Relaxed structures from a DFT study of the ligand transfer F* + Ga(NMe2)3 → NMe2* + GaF(NMe2)2, which hands NMe2 to a top Hf atom (originally bonded to 5 F and 3 O) on fluorinated monoclinic HfO2(-111), with 18.3 F per nm²

They can include metastable forms and reference structures, such as a clean host or a free molecule. Learned potentials proposed many of the starting structures, and made any amorphous part.

A slab (C6F48GaH18Hf36N3O48), relaxed in r2SCAN+rVV10 with the first 48 atoms held:
160
Lattice="11.8704 0 0 -4.9449 11.0328 0 0 0 27.5" pbc="T T F"
F 9.338 1.95 6.002
F 3.736 5.632 6
F -1.868 9.308 6
F 6.496 1.331 6.55
F 0.893 5.012 6.549
F 7.156 8.689 6.55
F 2.478 2.904 6.79
F 8.741 6.584 6.793
F 3.136 10.257 6.793
F -0.059 2.375 6.91
F 6.208 6.051 6.912
F 0.603 9.726 6.913
F 7.902 3.656 7.112
F 2.297 7.333 7.113
F -3.308 11.009 7.113
F 10.588 0.273 7.436
F 4.982 3.952 7.436
F -0.624 7.63 7.437
O 4.238 0.622 7.831
Hf 9.644 2.478 7.787
O -1.368 4.301 7.831
Hf 4.039 6.155 7.787
O 4.898 7.978 7.832
Hf -1.566 9.832 7.786
Hf 6.326 0.195 8.047
Hf 0.721 3.875 8.045
Hf 6.986 7.552 8.046
Hf 3.796 2.488 8.232
Hf -1.809 6.166 8.234
Hf 4.457 9.844 8.233
F 8.348 0.873 8.5
F 2.743 4.551 8.499
F -2.862 8.229 8.502
Hf 0.484 0.349 8.714
Hf 6.749 4.027 8.713
Hf 1.143 7.705 8.713
F 1.806 2.053 8.871
O 5.873 2.157 8.941
F 8.072 5.729 8.873
O 0.267 5.835 8.941
F 2.467 9.407 8.875
O 6.533 9.512 8.942
O -0.677 2.062 9.205
O 5.588 5.74 9.205
O -0.017 9.419 9.206
O 8.494 3.226 9.455
O 2.889 6.904 9.455
O -2.716 10.583 9.456
O 3.811 2.91 10.172
O -1.794 6.593 10.172
O 4.471 10.269 10.173
O 6.603 0.201 10.482
O 0.996 3.88 10.479
O 7.26 7.558 10.478
O 0.211 0.252 10.816
O 6.477 3.927 10.816
O 0.871 7.606 10.816
Hf 5.505 1.972 11.09
Hf -0.104 5.651 11.091
Hf 6.164 9.327 11.089
O 4.213 0.419 11.272
Hf -0.292 2.311 11.296
O -1.395 4.096 11.266
Hf 5.972 5.988 11.294
O 4.87 7.775 11.27
Hf 0.368 9.666 11.299
O 9.632 1.683 11.536
Hf 8.531 3.468 11.512
O 4.023 5.36 11.531
Hf 2.924 7.147 11.512
O -1.578 9.04 11.536
Hf -2.68 10.826 11.514
Hf 8.343 0.129 11.72
Hf 2.738 3.807 11.715
Hf -2.867 7.489 11.716
O 1.76 1.851 11.989
O 8.025 5.53 11.982
O 2.421 9.204 11.991
O 7.246 1.901 12.336
O 1.637 5.579 12.334
O -3.966 9.261 12.33
O 4.437 2.865 12.64
O -1.178 6.54 12.64
O 5.091 10.215 12.642
O 5.995 6.221 13.345
O -0.261 2.558 13.352
O 0.395 9.902 13.355
O 2.654 0.051 13.608
O 8.925 3.738 13.604
O 3.305 7.394 13.608
F 0.17 0.054 13.942
O 2.37 3.619 13.854
F 6.446 3.722 13.949
O -3.243 7.302 13.854
F 0.826 7.401 13.941
O 3.022 10.965 13.863
Hf 1.494 1.758 14.087
Hf 7.756 5.44 14.075
Hf 2.147 9.106 14.09
F 5.497 1.211 14.32
F -0.112 4.895 14.314
F 6.157 8.557 14.305
Hf 4.45 3.282 14.577
Hf -1.166 6.958 14.581
Hf 5.106 10.631 14.576
Hf 7.521 1.888 14.771
Hf 1.915 5.576 14.755
Hf -3.695 9.249 14.776
O 9.611 1.47 14.927
Hf -1.413 3.295 15.024
O 4.005 5.149 14.97
Hf 4.853 6.974 15.036
O -1.603 8.827 14.973
Hf -0.752 10.652 15.038
F 3.251 1.831 15.381
F -2.369 5.51 15.382
F 3.915 9.172 15.379
F 0.34 2.131 15.692
F 6.599 5.806 15.676
F 0.997 9.476 15.696
F 8.345 3.358 15.918
F 2.706 7.059 15.909
F -2.892 10.742 15.911
F 5.783 2.859 16.018
F 0.164 6.541 16.016
F 6.456 10.183 16.001
F 1.755 4.423 16.245
F 7.368 0.741 16.263
F 8.028 8.09 16.261
F 4.513 0.154 16.818
F -1.062 3.882 16.798
F 5.17 7.495 16.822
H 10.689 1.103 17.51
H 6.902 5.139 17.971
H 9.079 1.509 18.157
C 10.094 1.219 18.437
H 8.362 6.052 18.377
H 0.882 6.206 18.528
H 6.706 2.773 18.734
H 0.962 4.457 18.736
H 0.838 1.796 18.809
C 7.631 5.34 18.769
H 10.045 0.22 18.895
N 8.27 4.122 19.202
C 0.666 5.384 19.228
N 10.68 2.183 19.331
Ga 10.073 3.91 19.309
H -1.092 7.435 19.499
C 7.326 3.099 19.585
N -0.732 5.352 19.585
H 7.08 5.839 19.582
C 0.169 1.849 19.687
H 7.842 2.224 19.983
H 1.311 5.53 20.108
H 0.212 0.869 20.182
C -1.195 6.579 20.186
H 0.578 2.588 20.377
H 6.639 3.46 20.365
H -2.245 6.502 20.47
H -0.621 6.827 21.092

A slab (C6F48GaH18Hf36N3O48), relaxed in r2SCAN+rVV10 with the first 48 atoms held:
160
Lattice="11.8704 0 0 -4.9449 11.0328 0 0 0 27.5" pbc="T T F"
F 9.338 1.95 6.002
F 3.736 5.632 6
F -1.868 9.308 6
F 6.496 1.331 6.55
F 0.893 5.012 6.549
F 7.156 8.689 6.55
F 2.478 2.904 6.79
F 8.741 6.584 6.793
F 3.136 10.257 6.793
F -0.059 2.375 6.91
F 6.208 6.051 6.912
F 0.603 9.726 6.913
F 7.902 3.656 7.112
F 2.297 7.333 7.113
F -3.308 11.009 7.113
F 10.588 0.273 7.436
F 4.982 3.952 7.436
F -0.624 7.63 7.437
O 4.238 0.622 7.831
Hf 9.644 2.478 7.787
O -1.368 4.301 7.831
Hf 4.039 6.155 7.787
O 4.898 7.978 7.832
Hf -1.566 9.832 7.786
Hf 6.326 0.195 8.047
Hf 0.721 3.875 8.045
Hf 6.986 7.552 8.046
Hf 3.796 2.488 8.232
Hf -1.809 6.166 8.234
Hf 4.457 9.844 8.233
F 8.348 0.873 8.5
F 2.743 4.551 8.499
F -2.862 8.229 8.502
Hf 0.484 0.349 8.714
Hf 6.749 4.027 8.713
Hf 1.143 7.705 8.713
F 1.806 2.053 8.871
O 5.873 2.157 8.941
F 8.072 5.729 8.873
O 0.267 5.835 8.941
F 2.467 9.407 8.875
O 6.533 9.512 8.942
O -0.677 2.062 9.205
O 5.588 5.74 9.205
O -0.017 9.419 9.206
O 8.494 3.226 9.455
O 2.889 6.904 9.455
O -2.716 10.583 9.456
O 3.812 2.908 10.17
O -1.794 6.596 10.169
O 4.472 10.267 10.18
O 6.608 0.203 10.492
O 0.997 3.879 10.473
O 7.257 7.565 10.483
O 0.21 0.251 10.817
O 6.476 3.923 10.815
O 0.871 7.608 10.815
Hf 5.505 1.971 11.091
Hf -0.104 5.651 11.086
Hf 6.159 9.332 11.104
O -1.396 4.097 11.248
O 4.212 0.42 11.269
Hf -0.293 2.312 11.29
Hf 5.971 5.989 11.297
O 4.87 7.775 11.282
Hf 0.371 9.667 11.301
O 9.632 1.685 11.538
Hf 8.531 3.474 11.505
O 4.023 5.36 11.527
Hf 2.922 7.145 11.511
O -1.577 9.042 11.539
Hf -2.68 10.827 11.515
Hf 8.353 0.124 11.736
Hf 2.738 3.807 11.709
Hf -2.867 7.487 11.713
O 1.757 1.853 11.987
O 8.018 5.533 11.978
O 2.425 9.199 11.995
O 1.634 5.578 12.329
O -3.962 9.263 12.341
O 7.251 1.9 12.352
O 4.433 2.869 12.632
O -1.176 6.535 12.633
O 5.088 10.216 12.671
O -0.257 2.583 13.345
O 5.992 6.21 13.353
O 0.405 9.915 13.354
O 2.65 0.061 13.609
O 8.941 3.76 13.577
O 3.289 7.367 13.611
O 2.37 3.627 13.847
O -3.24 7.289 13.847
F 0.164 0.074 13.941
F 6.441 3.72 13.936
F 0.819 7.405 13.937
O 3.024 10.958 13.874
Hf 1.492 1.767 14.085
Hf 7.752 5.435 14.084
Hf 2.149 9.103 14.09
F 5.472 1.228 14.304
F -0.109 4.907 14.316
F 6.167 8.541 14.298
Hf 4.439 3.288 14.573
Hf -1.168 6.959 14.574
Hf 5.119 10.642 14.627
Hf 7.511 1.893 14.724
Hf 1.924 5.592 14.735
Hf -3.682 9.245 14.757
O 9.6 1.498 14.889
O -1.59 8.833 14.938
Hf -1.419 3.311 14.992
O 4.002 5.153 14.979
Hf 4.857 6.977 15.039
Hf -0.749 10.659 15.039
F 3.235 1.843 15.387
F -2.354 5.498 15.38
F 3.933 9.13 15.351
F 0.315 2.114 15.686
F 6.601 5.802 15.693
F 0.995 9.468 15.695
F 8.302 3.395 15.858
F 2.699 7.063 15.916
F -2.86 10.724 15.916
F 5.752 2.883 16.019
F 0.148 6.558 16.023
F 6.544 10.131 15.977
F 7.278 0.756 16.21
F 1.73 4.439 16.224
F 8.083 8.063 16.238
F 4.522 0.161 16.821
F -1.113 3.819 16.817
F 5.175 7.497 16.829
H 9.395 0.087 16.997
H 10.955 0.657 17.671
C 9.926 0.419 17.942
H 8.363 5.664 17.954
H 7.685 4.05 18.238
H 7.265 0.886 18.496
N 9.285 1.531 18.545
H 4.989 10.541 18.56
H 1.958 3.543 18.656
C 8.141 4.911 18.73
H 0.692 4.743 18.908
Ga 10.263 3.024 19.041
H 1.458 1.143 19.137
C 8.028 1.222 19.206
C 1.133 3.835 19.323
N 0.15 2.783 19.427
H 7.391 5.359 19.397
H -1.59 6.418 19.434
N 9.32 4.519 19.469
H 7.647 2.108 19.715
C 0.712 1.525 19.854
H 8.154 0.43 19.96
H -0.065 0.768 19.966
C -1.918 5.633 20.137
H 1.577 4.083 20.3
H -1.045 5.3 20.7
H 1.22 1.62 20.826
H -2.612 6.107 20.844

A slab (C6F48GaH18Hf36N3O48), relaxed in r2SCAN+rVV10 with the first 48 atoms held:
160
Lattice="11.8704 0 0 -4.9449 11.0328 0 0 0 27.5" pbc="T T F"
F 9.338 1.95 6.002
F 3.736 5.632 6
F -1.868 9.308 6
F 6.496 1.331 6.55
F 0.893 5.012 6.549
F 7.156 8.689 6.55
F 2.478 2.904 6.79
F 8.741 6.584 6.793
F 3.136 10.257 6.793
F -0.059 2.375 6.91
F 6.208 6.051 6.912
F 0.603 9.726 6.913
F 7.902 3.656 7.112
F 2.297 7.333 7.113
F -3.308 11.009 7.113
F 10.588 0.273 7.436
F 4.982 3.952 7.436
F -0.624 7.63 7.437
O 4.238 0.622 7.831
Hf 9.644 2.478 7.787
O -1.368 4.301 7.831
Hf 4.039 6.155 7.787
O 4.898 7.978 7.832
Hf -1.566 9.832 7.786
Hf 6.326 0.195 8.047
Hf 0.721 3.875 8.045
Hf 6.986 7.552 8.046
Hf 3.796 2.488 8.232
Hf -1.809 6.166 8.234
Hf 4.457 9.844 8.233
F 8.348 0.873 8.5
F 2.743 4.551 8.499
F -2.862 8.229 8.502
Hf 0.484 0.349 8.714
Hf 6.749 4.027 8.713
Hf 1.143 7.705 8.713
F 1.806 2.053 8.871
O 5.873 2.157 8.941
F 8.072 5.729 8.873
O 0.267 5.835 8.941
F 2.467 9.407 8.875
O 6.533 9.512 8.942
O -0.677 2.062 9.205
O 5.588 5.74 9.205
O -0.017 9.419 9.206
O 8.494 3.226 9.455
O 2.889 6.904 9.455
O -2.716 10.583 9.456
O 3.812 2.91 10.17
O -1.795 6.596 10.17
O 4.471 10.267 10.179
O 6.607 0.203 10.49
O 0.998 3.878 10.471
O 7.258 7.564 10.483
O 0.211 0.25 10.817
O 6.475 3.924 10.815
O 0.871 7.609 10.814
Hf 5.506 1.971 11.091
Hf -0.103 5.65 11.085
Hf 6.159 9.331 11.102
O -1.393 4.096 11.24
O 4.212 0.419 11.268
Hf -0.294 2.312 11.285
Hf 5.974 5.989 11.3
O 4.871 7.775 11.284
Hf 0.369 9.665 11.301
O 9.632 1.685 11.533
Hf 8.53 3.474 11.505
O 4.025 5.361 11.531
Hf 2.923 7.145 11.514
O -1.579 9.039 11.538
Hf -2.679 10.822 11.513
Hf 8.348 0.13 11.734
Hf 2.737 3.811 11.709
Hf -2.87 7.483 11.718
O 1.757 1.853 11.985
O 8.017 5.533 11.981
O 2.424 9.201 11.997
O 7.251 1.902 12.348
O 1.636 5.579 12.323
O -3.964 9.259 12.343
O 4.429 2.866 12.633
O -1.175 6.536 12.636
O 5.088 10.223 12.668
O -0.265 2.565 13.343
O 5.999 6.21 13.357
O 0.399 9.903 13.355
O 2.656 0.057 13.604
O 8.969 3.776 13.559
O 3.299 7.379 13.612
F 0.166 0.068 13.944
O 2.368 3.626 13.851
F 6.442 3.714 13.932
O -3.24 7.285 13.857
F 0.826 7.399 13.937
O 3.019 10.962 13.878
Hf 1.5 1.759 14.077
Hf 7.759 5.424 14.096
Hf 2.15 9.101 14.092
F 5.473 1.216 14.3
F -0.099 4.895 14.313
F 6.159 8.551 14.301
Hf 4.441 3.288 14.568
Hf -1.161 6.958 14.575
Hf 5.111 10.646 14.616
Hf 7.492 1.878 14.772
Hf 1.919 5.583 14.767
Hf -3.693 9.241 14.766
O 9.583 1.5 14.914
Hf -1.422 3.305 14.965
O 4.003 5.15 14.983
Hf 4.858 6.975 15.037
O -1.601 8.826 14.956
Hf -0.753 10.649 15.036
F 3.24 1.839 15.381
F -2.335 5.499 15.388
F 3.927 9.151 15.366
F 0.33 2.123 15.673
F 6.597 5.8 15.691
F 0.988 9.459 15.695
F 8.27 3.451 15.816
F 2.708 7.065 15.92
F -2.876 10.732 15.908
F 5.762 2.856 16.013
F 0.169 6.538 16.015
F 6.512 10.155 15.99
F 7.283 0.724 16.242
F 8.048 8.072 16.25
F 1.745 4.428 16.254
F 4.516 0.158 16.816
F -1.105 3.778 16.813
F 5.18 7.501 16.824
H 9.47 0.149 17.204
H 10.931 1.143 17.492
C 10.01 0.787 17.955
H 0.782 2.654 18.169
H 7.062 3.94 18.226
H 6.965 5.705 18.173
N 9.178 1.863 18.392
H 7.435 0.707 18.677
H -3.008 7.029 18.661
H 10.293 0.079 18.751
C 7.347 4.854 18.751
Ga 9.922 3.521 18.859
N 8.783 4.941 18.885
C 8.095 1.38 19.237
C 0.839 2.939 19.221
C -2.64 6.241 19.335
H -1.549 6.285 19.346
H 1.786 3.483 19.355
H 7.488 2.209 19.601
N -0.277 3.78 19.588
H 6.824 4.868 19.721
H 0.911 2.018 19.825
H 8.467 0.825 20.114
H 8.869 6.493 20.345
C -0.178 4.236 20.958
H 0.724 4.849 21.096
H -1.04 4.85 21.228
H -0.119 3.408 21.684

A slab (C2F47H6Hf36NO48), relaxed in r2SCAN+rVV10 with the first 48 atoms held:
140
Lattice="11.8704 0 0 -4.9449 11.0328 0 0 0 27.5" pbc="T T F"
F 9.338 1.95 6.002
F 3.736 5.632 6
F -1.868 9.308 6
F 6.496 1.331 6.55
F 0.893 5.012 6.549
F 7.156 8.689 6.55
F 2.478 2.904 6.79
F 8.741 6.584 6.793
F 3.136 10.257 6.793
F -0.059 2.375 6.91
F 6.208 6.051 6.912
F 0.603 9.726 6.913
F 7.902 3.656 7.112
F 2.297 7.333 7.113
F -3.308 11.009 7.113
F 10.588 0.273 7.436
F 4.982 3.952 7.436
F -0.624 7.63 7.437
O 4.238 0.622 7.831
Hf 9.644 2.478 7.787
O -1.368 4.301 7.831
Hf 4.039 6.155 7.787
O 4.898 7.978 7.832
Hf -1.566 9.832 7.786
Hf 6.326 0.195 8.047
Hf 0.721 3.875 8.045
Hf 6.986 7.552 8.046
Hf 3.796 2.488 8.232
Hf -1.809 6.166 8.234
Hf 4.457 9.844 8.233
F 8.348 0.873 8.5
F 2.743 4.551 8.499
F -2.862 8.229 8.502
Hf 0.484 0.349 8.714
Hf 6.749 4.027 8.713
Hf 1.143 7.705 8.713
F 1.806 2.053 8.871
O 5.873 2.157 8.941
F 8.072 5.729 8.873
O 0.267 5.835 8.941
F 2.467 9.407 8.875
O 6.533 9.512 8.942
O -0.677 2.062 9.205
O 5.588 5.74 9.205
O -0.017 9.419 9.206
O 8.494 3.226 9.455
O 2.889 6.904 9.455
O -2.716 10.583 9.456
O 3.816 2.926 10.164
O -1.796 6.583 10.176
O 4.473 10.26 10.178
O 6.602 0.21 10.491
O 1.001 3.882 10.486
O 7.272 7.558 10.501
O 0.216 0.241 10.823
O 6.478 3.934 10.821
O 0.871 7.609 10.816
Hf 5.487 1.981 11.097
Hf -0.09 5.645 11.083
Hf 6.156 9.337 11.119
O 4.197 0.416 11.246
Hf -0.298 2.307 11.302
O -1.39 4.097 11.275
Hf 5.982 5.995 11.318
O 4.87 7.779 11.26
Hf 0.368 9.676 11.302
O 9.612 1.688 11.509
Hf 8.537 3.486 11.512
Hf 2.929 7.162 11.508
Hf -2.674 10.817 11.505
O 4.035 5.372 11.555
O -1.581 9.025 11.557
Hf 8.366 0.119 11.716
Hf 2.757 3.806 11.713
Hf -2.864 7.45 11.725
O 1.778 1.845 11.967
O 8.029 5.52 12.022
O 2.414 9.216 11.985
O 7.229 1.91 12.345
O 1.643 5.593 12.344
O -3.971 9.242 12.379
O 4.403 2.835 12.636
O -1.157 6.506 12.635
O 5.129 10.239 12.67
O -0.297 2.448 13.332
O 0.414 10.008 13.35
O 6.055 6.332 13.365
O 2.588 0.002 13.613
O 8.86 3.68 13.612
O 3.284 7.429 13.589
O 2.331 3.628 13.841
O -3.198 7.252 13.892
F 0.808 7.449 13.925
O 3.031 10.998 13.856
Hf 1.443 1.77 14.037
F 6.319 3.766 13.961
Hf 2.132 9.145 14.084
Hf 7.727 5.395 14.157
F 0.17 0.015 14.255
F 5.465 1.338 14.419
F -0.081 4.857 14.389
F 6.179 8.71 14.51
Hf 7.56 1.996 14.556
Hf 4.342 3.323 14.623
Hf -1.146 6.942 14.563
Hf -3.558 9.248 14.633
Hf 1.959 5.645 14.663
Hf 5.047 10.714 14.676
O 4.008 5.253 14.812
O -1.511 8.833 14.895
O 9.555 1.587 14.956
Hf 4.859 7.061 15.047
Hf -0.745 10.715 15.081
Hf -1.424 3.351 15.264
F 3.176 1.78 15.355
F -2.304 5.463 15.417
F 3.863 9.179 15.363
F 0.43 2.389 15.699
F 6.588 5.927 15.723
F 1.004 9.554 15.7
F 7.978 3.627 15.775
F 2.651 7.131 15.866
F -2.831 10.653 15.945
F 0.147 6.557 16.034
F 7.268 1.002 16.164
F 5.353 3.151 16.241
F 1.95 4.526 16.217
F 8.01 8.259 16.228
F 5.89 10.544 16.387
F 4.5 0.157 16.876
F 5.035 7.45 16.882
N 10.279 3.312 17.233
H 0.225 4.409 17.35
H 8.546 2.151 17.593
C -0.489 3.894 17.99
C 9.305 2.709 18.131
H 0.057 3.124 18.546
H 8.806 3.479 18.729
H -0.877 4.632 18.702
H 9.816 2.022 18.816

A molecule (C4FGaH12N2), relaxed in r2SCAN+rVV10:
20
C4FGaH12N2
F 0.532 -2.487 -0.262
Ga 0.166 -0.776 -0.081
N 1.623 0.262 -0.209
C 2.933 -0.329 -0.398
C 1.648 1.705 -0.147
H 2.859 -1.415 -0.442
H 3.61 -0.062 0.424
H 3.393 0.022 -1.332
H 2.072 2.134 -1.065
H 2.26 2.06 0.693
H 0.645 2.113 -0.024
N -1.58 -0.465 0.189
C -2.189 0.824 0.418
C -2.529 -1.56 0.195
H -2.711 0.851 1.385
H -2.928 1.062 -0.359
H -1.443 1.619 0.424
H -3.055 -1.621 1.157
H -2.02 -2.507 0.023
H -3.288 -1.429 -0.589
